Relaxed structures: Rh(001) on BaO(001) (rock salt structure)

The metal film is strained to fit the substrate, and the learned potential PET-MAD placed it. DFT then relaxed the substrate's upper half and the film's two nearest planes, with the rest of the film rigid.

The interface (24 Ba, 24 O and 68 Rh atoms), relaxed in r2SCAN+rVV10:
116
Lattice="7.8033 7.8033 0 -7.8033 7.8033 0 0 0 25.1226" pbc="T T F"
Ba -1.952 5.848 5.5
Ba 1.949 5.848 5.5
Ba -5.854 9.75 5.5
Ba -1.952 9.75 5.5
Ba 1.949 9.75 5.5
Ba 5.851 9.75 5.5
Ba -1.952 13.652 5.5
Ba 1.949 13.652 5.5
O -0.027 3.886 5.595
O 3.875 3.886 5.595
O -3.928 7.787 5.595
O -0.027 7.787 5.595
O 3.875 7.787 5.595
O 7.777 7.787 5.595
O -0.027 11.689 5.595
O 3.875 11.689 5.595
Ba 0 0 8.231
O -1.951 1.951 8.231
O 1.951 1.951 8.231
Ba -3.902 3.902 8.231
Ba 0 3.902 8.231
Ba 3.902 3.902 8.231
O -5.853 5.852 8.231
O -1.951 5.852 8.231
O 1.951 5.852 8.231
O 5.852 5.852 8.231
Ba -3.902 7.803 8.231
Ba 0 7.803 8.231
Ba 3.902 7.803 8.231
O -1.951 9.754 8.231
O 1.951 9.754 8.231
Ba 0 11.705 8.231
O -0.085 3.926 10.772
O 4 7.78 10.768
O 0.014 7.891 10.772
O -3.938 11.61 10.769
Ba 1.941 5.839 11.041
Ba -1.951 1.958 11.117
Ba 1.934 2.148 11.083
Ba 5.628 5.841 11.094
Ba -1.754 5.884 11.087
Ba 1.974 9.523 11.092
Ba -1.943 9.769 11.111
Ba 1.939 13.625 11.12
O -4.12 7.907 11.517
O -3.756 4.114 11.584
O 0.253 11.545 11.596
O -0.124 15.339 11.585
Rh -4.301 8.057 13.536
Rh -3.566 4.334 13.609
Rh 0.506 11.361 13.621
Rh -0.291 15.103 13.61
Rh 1.091 1.689 13.988
Rh -1.214 3.066 13.964
Rh 2.443 3.987 13.966
Rh 0.157 5.35 13.965
Rh -5.817 5.83 13.962
Rh 3.801 6.271 13.971
Rh -2.132 6.713 13.991
Rh 1.521 7.632 13.971
Rh 5.174 8.552 13.964
Rh -0.764 9.006 13.959
Rh 2.886 9.923 13.986
Rh -3.09 10.404 13.966
Rh -1.715 12.703 13.983
Rh 2.423 11.788 15.739
Rh 0.152 13.17 15.742
Rh -0.773 1.196 15.756
Rh 0.621 3.508 15.789
Rh 4.282 4.447 15.791
Rh -1.726 4.882 15.766
Rh 1.98 5.808 15.802
Rh -3.994 6.256 15.75
Rh 5.689 6.734 15.764
Rh -0.318 7.172 15.792
Rh -6.269 7.638 15.758
Rh 3.343 8.111 15.793
Rh -2.634 8.564 15.759
Rh 1.053 9.518 15.764
Rh -4.897 9.908 15.774
Rh 4.736 10.426 15.758
Rh -1.209 10.856 15.756
Rh 1.063 1.678 17.668
Rh -1.232 3.055 17.668
Rh 2.44 3.973 17.668
Rh -3.527 4.432 17.668
Rh 0.145 5.35 17.668
Rh 3.817 6.268 17.668
Rh -2.15 6.727 17.668
Rh 1.522 7.645 17.668
Rh -4.445 8.104 17.668
Rh 5.194 8.563 17.668
Rh -0.773 9.022 17.668
Rh 2.899 9.94 17.668
Rh -3.068 10.399 17.668
Rh 0.604 11.317 17.668
Rh -1.691 12.694 17.668
Rh 1.981 13.612 17.668
Rh -0.314 14.989 17.668
Rh -0.773 1.219 19.562
Rh 0.604 3.514 19.562
Rh 4.276 4.432 19.562
Rh -1.691 4.891 19.562
Rh 1.981 5.809 19.562
Rh -3.986 6.268 19.562
Rh 5.653 6.727 19.562
Rh -0.314 7.186 19.562
Rh -6.281 7.645 19.562
Rh 3.358 8.104 19.562
Rh -2.609 8.563 19.562
Rh 1.063 9.481 19.562
Rh -4.904 9.94 19.562
Rh 4.735 10.399 19.562
Rh -1.232 10.858 19.562
Rh 2.44 11.776 19.562
Rh 0.145 13.153 19.562

The substrate's slab alone (24 Ba and 24 O atoms), relaxed in r2SCAN+rVV10:
48
Lattice="7.8033 7.8033 0 -7.8033 7.8033 0 0 0 25.1226" pbc="T T F"
Ba -1.952 5.848 5.5
Ba 1.949 5.848 5.5
Ba -5.854 9.75 5.5
Ba -1.952 9.75 5.5
Ba 1.949 9.75 5.5
Ba 5.851 9.75 5.5
Ba -1.952 13.652 5.5
Ba 1.949 13.652 5.5
O -0.027 3.886 5.595
O 3.875 3.886 5.595
O -3.928 7.787 5.595
O -0.027 7.787 5.595
O 3.875 7.787 5.595
O 7.777 7.787 5.595
O -0.027 11.689 5.595
O 3.875 11.689 5.595
Ba 0 0 8.231
O -1.951 1.951 8.231
O 1.951 1.951 8.231
Ba -3.902 3.902 8.231
Ba 0 3.902 8.231
Ba 3.902 3.902 8.231
O -5.853 5.852 8.231
O -1.951 5.852 8.231
O 1.951 5.852 8.231
O 5.852 5.852 8.231
Ba -3.902 7.803 8.231
Ba 0 7.803 8.231
Ba 3.902 7.803 8.231
O -1.951 9.754 8.231
O 1.951 9.754 8.231
Ba 0 11.705 8.231
O -3.879 3.908 10.861
O 0.023 3.908 10.861
O -7.78 7.81 10.861
O -3.879 7.81 10.861
O 0.023 7.81 10.861
O 3.924 7.81 10.861
O -3.879 11.711 10.861
O 0.023 11.711 10.861
Ba 1.948 1.952 10.954
Ba -1.954 5.853 10.954
Ba 1.948 5.853 10.954
Ba 5.849 5.853 10.954
Ba -1.954 9.755 10.954
Ba 1.948 9.755 10.954
Ba 5.849 9.755 10.954
Ba 1.948 13.656 10.954

The strained film alone (68 Rh atoms), relaxed in r2SCAN+rVV10:
68
Lattice="7.8033 7.8033 0 -7.8033 7.8033 0 0 0 25.1226" pbc="T T F"
Rh 1.09 1.649 13.313
Rh -1.205 3.026 13.313
Rh 2.467 3.944 13.313
Rh -3.5 4.403 13.313
Rh 0.172 5.321 13.313
Rh 3.844 6.239 13.313
Rh -2.123 6.698 13.313
Rh 1.549 7.616 13.313
Rh -4.418 8.075 13.313
Rh 5.221 8.534 13.313
Rh -0.746 8.993 13.313
Rh 2.926 9.911 13.313
Rh -3.041 10.37 13.313
Rh 0.631 11.288 13.313
Rh -1.664 12.665 13.313
Rh 2.008 13.583 13.313
Rh -0.287 14.96 13.313
Rh -0.749 1.19 15.144
Rh 0.629 3.485 15.144
Rh 4.301 4.403 15.144
Rh -1.667 4.862 15.144
Rh 2.006 5.78 15.144
Rh -3.962 6.239 15.144
Rh 5.678 6.698 15.144
Rh -0.289 7.157 15.144
Rh -6.257 7.616 15.144
Rh 3.383 8.075 15.144
Rh -2.585 8.534 15.144
Rh 1.088 9.452 15.144
Rh -4.88 9.911 15.144
Rh 4.76 10.37 15.144
Rh -1.208 10.829 15.144
Rh 2.465 11.747 15.144
Rh 0.17 13.124 15.144
Rh 1.087 1.65 17.041
Rh -1.208 3.027 17.041
Rh 2.464 3.945 17.041
Rh -3.503 4.404 17.041
Rh 0.169 5.322 17.041
Rh 3.841 6.24 17.041
Rh -2.126 6.699 17.041
Rh 1.546 7.617 17.041
Rh -4.421 8.076 17.041
Rh 5.218 8.535 17.041
Rh -0.749 8.994 17.041
Rh 2.923 9.912 17.041
Rh -3.044 10.371 17.041
Rh 0.628 11.289 17.041
Rh -1.667 12.666 17.041
Rh 2.005 13.584 17.041
Rh -0.29 14.961 17.041
Rh -0.749 1.191 18.935
Rh 0.628 3.486 18.935
Rh 4.3 4.404 18.935
Rh -1.667 4.863 18.935
Rh 2.005 5.781 18.935
Rh -3.962 6.24 18.935
Rh 5.677 6.699 18.935
Rh -0.29 7.158 18.935
Rh -6.257 7.617 18.935
Rh 3.382 8.076 18.935
Rh -2.585 8.535 18.935
Rh 1.087 9.453 18.935
Rh -4.88 9.912 18.935
Rh 4.759 10.371 18.935
Rh -1.208 10.83 18.935
Rh 2.464 11.748 18.935
Rh 0.169 13.125 18.935
